Relaxed structures: Fm-3m NdS(100) on P63/mmc WSe2(0001)

3 cells of NdS(100) on 5 of WSe2(0001), with [001] along [1-100]; the film is strained by −0.4% and −4.1% in the plane and +0.6% along its normal. The learned potential PET-MAD placed the film on the substrate, for up to three pairs of terminations. DFT then relaxed up to 6 Å on each side of the interface, with the rest of the substrate held and the rest of the film rigid, and the same atoms of each slab alone.

The interface (15 Nd, 15 S, 40 Se and 20 W atoms), relaxed in r2SCAN+rVV10:
90
Lattice="0 5.7146 0 -8.2483 -2.8573 0 0 0 51.84" pbc="T T F"
Se -6.592 -1.912 6.793
Se -8.242 0.946 6.793
Se -4.942 0.946 6.793
Se -1.643 0.946 6.793
Se -3.293 3.803 6.793
W -8.245 -0.959 8.457
W -4.945 -0.959 8.457
W -6.595 1.898 8.457
W -3.296 1.898 8.457
W -1.646 4.755 8.457
Se -6.595 -1.912 10.117
Se -8.245 0.945 10.117
Se -4.945 0.945 10.117
Se -1.646 0.945 10.117
Se -3.296 3.802 10.117
Se -4.949 -0.952 13.433
Se -6.599 1.905 13.433
Se -3.299 1.905 13.433
Se 0 1.905 13.433
Se -1.65 4.762 13.433
W -6.599 -1.905 15.099
W -4.949 0.952 15.099
W -1.65 0.952 15.099
W -3.299 3.81 15.099
W 0 3.81 15.099
Se -4.949 -0.952 16.766
Se -6.599 1.905 16.766
Se -3.299 1.905 16.766
Se 0 1.905 16.766
Se -1.65 4.762 16.766
Se -6.599 -1.905 19.975
Se -4.949 0.952 19.975
Se -1.65 0.952 19.975
Se -3.299 3.81 19.975
Se 0 3.81 19.975
W -4.949 -0.952 21.641
W -6.599 1.905 21.641
W -3.299 1.905 21.641
W 0 1.905 21.641
W -1.65 4.762 21.641
Se -6.599 -1.905 23.307
Se -4.949 0.952 23.307
Se -1.65 0.952 23.307
Se -3.299 3.81 23.307
Se 0 3.81 23.307
Se -4.972 -0.967 26.535
Se -3.308 1.902 26.523
Se -1.644 4.75 26.533
Se -6.613 1.881 26.558
Se -0.003 1.88 26.555
W -6.601 -1.931 28.231
W -4.941 0.94 28.205
W -1.674 0.941 28.203
W -3.306 3.814 28.188
W -0.019 3.783 28.229
Se -4.949 -0.958 29.888
Se -6.598 1.854 29.891
Se -3.309 1.936 29.872
Se -0.02 1.857 29.893
Se -1.668 4.762 29.887
S -3.353 0.621 32.983
Nd -6.104 0.679 33.029
Nd -0.602 0.675 33.021
S -6.106 3.531 32.988
Nd -3.352 3.485 32.955
S -0.599 3.526 32.985
S -3.353 3.505 35.821
Nd -3.353 0.647 35.856
S -6.101 0.654 35.858
S -0.604 0.653 35.853
Nd -6.102 3.512 35.86
Nd -0.602 3.51 35.856
Nd -6.102 0.653 38.742
S -3.352 0.653 38.742
Nd -0.603 0.653 38.742
S -6.102 3.51 38.742
Nd -3.352 3.51 38.742
S -0.603 3.51 38.742
S -6.103 0.658 41.694
Nd -3.353 0.658 41.715
S -0.605 0.658 41.694
Nd -6.102 3.516 41.715
S -3.354 3.516 41.694
Nd -0.603 3.516 41.715
Nd -6.103 0.661 44.545
Nd -0.604 0.661 44.545
Nd -3.353 3.518 44.545
S -3.353 0.661 44.845
S -6.103 3.518 44.845
S -0.604 3.518 44.845

The strained slab of Fm-3m NdS(100) alone (15 Nd and 15 S atoms), relaxed in r2SCAN+rVV10:
30
Lattice="0 5.7146 0 -8.2483 -2.8573 0 0 0 25.6" pbc="T T F"
S -3.365 0.6 6.856
S -6.114 3.457 6.856
S -0.615 3.458 6.856
Nd -6.114 0.6 7.214
Nd -0.615 0.6 7.214
Nd -3.365 3.458 7.213
Nd -3.364 0.598 9.853
Nd -6.113 3.456 9.853
Nd -0.615 3.456 9.853
S -6.113 0.598 9.974
S -0.615 0.598 9.974
S -3.364 3.456 9.974
Nd -6.112 0.595 12.802
S -3.363 0.595 12.802
Nd -0.613 0.595 12.802
S -6.112 3.452 12.802
Nd -3.363 3.452 12.802
S -0.613 3.452 12.802
S -6.114 0.601 15.754
Nd -3.363 0.601 15.775
S -0.615 0.601 15.754
Nd -6.113 3.458 15.775
S -3.365 3.458 15.754
Nd -0.614 3.458 15.775
Nd -6.113 0.603 18.605
Nd -0.615 0.603 18.605
Nd -3.364 3.46 18.605
S -3.364 0.603 18.905
S -6.113 3.46 18.905
S -0.614 3.46 18.905
